Relaxed structures: I-42d SiO2(001) on R-3c AlF3(01-12)

1 cell of SiO2(001) on 1 of AlF3(01-12), with [100] along [2-1-10]; the film is strained by +2.3% and −1.8% in the plane and −0.3% along its normal. The learned potential PET-MAD placed the film on the substrate, for up to three pairs of terminations. DFT then relaxed up to 6 Å on each side of the interface, with the rest of the substrate held and the rest of the film rigid, and the same atoms of each slab alone.

The interface (12 Al, 36 F, 20 O and 10 Si atoms), relaxed in r2SCAN+rVV10:
78
Lattice="4.7951 0 0 0 4.9969 0 0 0 51.84" pbc="T T F"
F 4.311 1.122 6.58
F 1.106 4.502 7.906
F 1.519 2.048 7.961
Al 0.034 0.986 8.162
Al 2.393 3.463 8.511
F 3.426 4.879 8.624
F 3.85 2.482 8.673
F 0.468 0.884 10.016
F 1.852 3.39 10.155
F 3.352 1.811 11.457
F 3.835 4.304 11.454
Al 0.007 0.793 11.776
Al 2.402 3.288 11.855
F 0.957 2.273 12.173
F 1.441 4.771 12.173
F 4.311 0.692 13.552
F 2.882 3.191 13.552
F 1.441 1.61 14.931
F 0.957 4.108 14.931
Al 0 0.593 15.28
Al 2.398 3.092 15.28
F 3.839 2.075 15.63
F 3.354 4.573 15.63
F 0.484 0.494 17.009
F 1.913 2.993 17.009
F 3.354 1.412 18.388
F 3.839 3.911 18.388
Al 0 0.395 18.738
Al 2.398 2.894 18.738
F 0.957 1.877 19.087
F 1.441 4.376 19.087
F 4.311 0.297 20.466
F 2.882 2.795 20.466
F 1.47 1.202 21.834
F 0.964 3.717 21.978
Al 0.004 0.224 22.224
Al 2.424 2.692 22.193
F 3.897 1.736 22.454
F 3.348 4.202 22.559
F 2.089 2.401 23.934
F 0.339 0.308 23.991
F 4.002 3.518 25.297
Al 2.518 2.585 25.646
F 1.687 4.133 25.598
Al 0.172 0.031 25.801
F 3.506 1.11 25.823
F 1.123 1.586 26.141
F 2.695 3.081 27.542
O 0.085 4.489 27.498
Si 3.867 3.812 28.475
O 4.308 2.499 29.313
O 3.18 4.957 29.397
Si 3.732 1.265 30.206
O 2.518 1.85 31.088
O 0.121 0.747 31.166
Si 1.344 1.31 32.053
O 1.885 0.07 32.94
O 0.848 2.567 32.94
Si 1.367 3.816 33.828
O 2.568 3.28 34.758
O 0.169 4.355 34.759
Si 3.766 3.816 35.69
O 3.252 0.066 36.581
O 4.279 2.567 36.579
Si 3.765 1.317 37.468
O 0.17 0.781 38.397
O 2.567 1.857 38.399
Si 1.368 1.317 39.329
O 1.825 0.045 40.216
O 0.922 2.524 40.292
Si 1.15 3.886 41.119
O 4.5 4.339 41.658
O 2.097 3.65 42.407
Si 3.518 4.191 42.932
O 3.415 0.671 43.59
O 4.088 3.142 44.017
Si 4.421 1.629 44.407
O 0.797 1.181 45.253

The strained slab of I-42d SiO2(001) alone (20 O and 10 Si atoms), relaxed in r2SCAN+rVV10:
30
Lattice="4.7951 0 0 0 4.9969 0 0 0 30.72" pbc="T T F"
O 0.83 3.999 6.775
Si 4.419 3.53 7.555
O 4.088 2.013 7.929
O 3.39 4.481 8.354
Si 3.525 0.958 9.009
O 2.125 1.519 9.572
O 4.522 0.788 10.273
Si 1.159 1.252 10.834
O 1.826 0.091 11.741
O 0.911 2.603 11.681
Si 1.369 3.819 12.629
O 2.569 3.283 13.558
O 0.17 4.358 13.56
Si 3.767 3.819 14.49
O 3.254 0.069 15.382
O 4.28 2.569 15.379
Si 3.766 1.32 16.269
O 0.172 0.784 17.198
O 2.568 1.86 17.199
Si 1.37 1.32 18.13
O 1.827 0.048 19.017
O 0.923 2.527 19.092
Si 1.151 3.889 19.92
O 4.501 4.342 20.458
O 2.098 3.652 21.208
Si 3.519 4.194 21.733
O 3.416 0.674 22.391
O 4.089 3.144 22.817
Si 4.423 1.632 23.208
O 0.798 1.184 24.053
